Relaxed structures: I-42m Cu2ZnGeS4(001) on F-43m BeSe(100)

1 cell of Cu2ZnGeS4(001) on 2 of BeSe(100), with [100] along [001]; the film is strained by −2.0% and −2.0% in the plane and +2.6% along its normal. The learned potential PET-MAD placed the film on the substrate, for up to three pairs of terminations. DFT then relaxed up to 6 Å on each side of the interface, with the rest of the substrate held and the rest of the film rigid, and the same atoms of each slab alone.

The interface (14 Be, 10 Cu, 5 Ge, 20 S, 14 Se and 5 Zn atoms), relaxed in r2SCAN+rVV10:
68
Lattice="3.6455 3.6455 0 -3.6455 3.6455 0 0 0 56" pbc="T T F"
Se -1.821 3.479 6.635
Se 1.823 3.814 6.634
Be -1.81 5.47 6.56
Be -3.644 3.646 7.971
Be 0.001 3.641 7.973
Se 0.007 1.82 9.28
Se -0.006 5.467 9.277
Be -1.823 1.823 10.556
Be 1.823 1.823 10.566
Se -1.823 3.646 11.84
Se 1.823 3.646 11.84
Be 0 0 13.129
Be 0 3.646 13.129
Se 0 1.823 14.417
Se 0 5.468 14.417
Be -1.823 1.823 15.706
Be 1.823 1.823 15.706
Se -1.823 3.646 16.995
Se 1.823 3.646 16.995
Be 0 0.001 18.267
Be 0 3.646 18.285
Se 0.004 1.807 19.56
Se -0.004 5.486 19.559
Be -1.823 1.824 20.83
Be 1.823 1.823 20.853
Se -1.76 3.628 22.118
Se 1.76 3.665 22.118
Be 0 3.646 23.372
Cu 0 0.001 23.512
S 0.026 1.905 24.691
S -0.028 5.387 24.692
Ge 1.821 1.822 26.052
Zn 1.822 5.467 26.079
S 1.847 3.591 27.438
S -1.849 3.699 27.438
Cu -0.001 3.644 28.754
Cu 0 7.289 28.792
S -0.053 1.819 30.112
S 0.05 5.468 30.112
Zn -1.824 5.462 31.485
Ge 1.821 5.462 31.486
S -1.825 3.588 32.861
S 1.818 3.689 32.859
Cu -0.003 3.643 34.199
Cu 3.641 3.644 34.2
S 0.05 1.822 35.541
S -0.053 5.465 35.54
Ge -1.824 5.462 36.914
Zn 1.821 5.462 36.913
S 1.821 3.588 38.289
S -1.828 3.689 38.287
Cu -0.005 3.644 39.628
Cu 3.643 3.643 39.627
S -0.053 1.819 40.968
S 0.05 5.468 40.969
Zn -1.824 5.462 42.341
Ge 1.821 5.462 42.342
S -1.825 3.588 43.717
S 1.818 3.689 43.715
Cu 3.641 3.647 45.046
Cu -0.004 3.648 45.076
S 0.048 1.807 46.39
S -0.036 5.484 46.39
Zn -1.817 1.819 47.813
Ge -1.818 5.464 47.764
S 1.593 3.556 49.168
S -1.572 3.726 49.169
Cu 0.011 7.273 49.464

The strained slab of I-42m Cu2ZnGeS4(001) alone (10 Cu, 5 Ge, 20 S and 5 Zn atoms), relaxed in r2SCAN+rVV10:
40
Lattice="3.6455 3.6455 0 -3.6455 3.6455 0 0 0 38.4" pbc="T T F"
Cu 3.637 3.644 6.644
S 0.08 2.065 6.937
S -0.09 5.222 6.937
Zn 1.818 5.464 8.303
Ge 1.818 1.818 8.356
S 1.834 3.601 9.724
S -1.841 3.681 9.724
Cu -0.003 3.637 11.049
Cu -0.003 7.283 11.069
S -0.057 1.813 12.399
S 0.046 5.461 12.399
Zn -1.829 5.455 13.772
Ge 1.817 5.455 13.773
S -1.829 3.581 15.148
S 1.814 3.683 15.146
Cu -0.007 3.636 16.485
Cu 3.637 3.638 16.486
S 0.046 1.816 17.828
S -0.057 5.458 17.827
Ge -1.829 5.455 19.201
Zn 1.817 5.455 19.2
S 1.817 3.581 20.576
S -1.832 3.683 20.574
Cu -0.009 3.638 21.915
Cu -0.007 7.282 21.914
S -0.057 1.813 23.255
S 0.046 5.461 23.256
Zn -1.829 5.455 24.628
Ge 1.817 5.455 24.629
S -1.829 3.581 26.004
S 1.814 3.683 26.002
Cu 3.637 3.64 27.333
Cu -0.008 3.642 27.363
S 0.044 1.8 28.677
S -0.04 5.478 28.677
Ge -1.822 5.458 30.051
Zn 1.824 5.457 30.1
S 1.589 3.55 31.455
S -1.576 3.719 31.456
Cu 0.007 7.267 31.751

The interface (14 Be, 10 Cu, 5 Ge, 20 S, 14 Se and 5 Zn atoms), relaxed in r2SCAN+rVV10:
68
Lattice="3.6455 3.6455 0 -3.6455 3.6455 0 0 0 60.48" pbc="T T F"
Se -1.826 3.645 7.378
Be -3.177 3.644 8.926
Be -0.479 3.645 8.928
Se 0.001 1.821 10.082
Se -0.004 5.468 10.084
Be 1.821 1.847 11.384
Be 1.821 5.441 11.379
Se -1.822 3.642 12.651
Se 1.824 3.645 12.673
Be 0 0 13.941
Be 0 3.646 13.941
Se 0 1.823 15.23
Se 0 5.468 15.23
Be -1.823 1.823 16.519
Be 1.823 1.823 16.519
Se -1.823 3.646 17.808
Se 1.823 3.646 17.808
Be 0 0 19.097
Be 0 3.646 19.097
Se -0.002 1.823 20.391
Se 0.003 5.468 20.373
Be -1.803 5.467 21.657
Be 1.802 5.47 21.671
Se 1.833 3.637 22.966
Se -1.813 3.655 22.97
Be 0.011 0.457 24.118
Be 0.017 3.19 24.118
Se -0.166 1.823 25.661
Cu 1.363 1.695 27.539
S -2.081 3.326 28.328
S 1.728 3.668 28.332
Zn -0.181 3.479 29.663
Ge 3.467 3.471 29.713
S -0.17 1.613 31.083
S -0.194 5.337 31.083
Cu 1.64 1.656 32.417
Cu 1.643 5.301 32.398
S -1.954 3.48 33.753
S 1.589 3.477 33.753
Ge -0.182 3.474 35.127
Zn 3.463 3.474 35.126
S -0.186 1.702 36.5
S -0.183 5.246 36.502
Cu 1.637 1.657 37.84
Cu 1.639 5.301 37.84
S -2.056 3.477 39.181
S 1.692 3.48 39.182
Zn -0.182 3.474 40.554
Ge 3.463 3.474 40.555
S -0.183 1.6 41.93
S -0.186 5.347 41.928
Cu 1.639 1.655 43.268
Cu 1.638 5.302 43.269
S -1.954 3.48 44.61
S 1.589 3.477 44.609
Ge -0.182 3.474 45.983
Zn 3.463 3.474 45.982
S -0.186 1.702 47.356
S -0.183 5.246 47.358
Cu 1.637 1.659 48.687
Cu 1.638 5.306 48.717
S -2.04 3.497 50.032
S 1.69 3.465 50.031
Ge 3.47 3.477 51.405
Zn -0.175 3.477 51.454
S -0.411 1.569 52.809
S 0.07 5.384 52.81
Cu -1.993 5.286 53.105
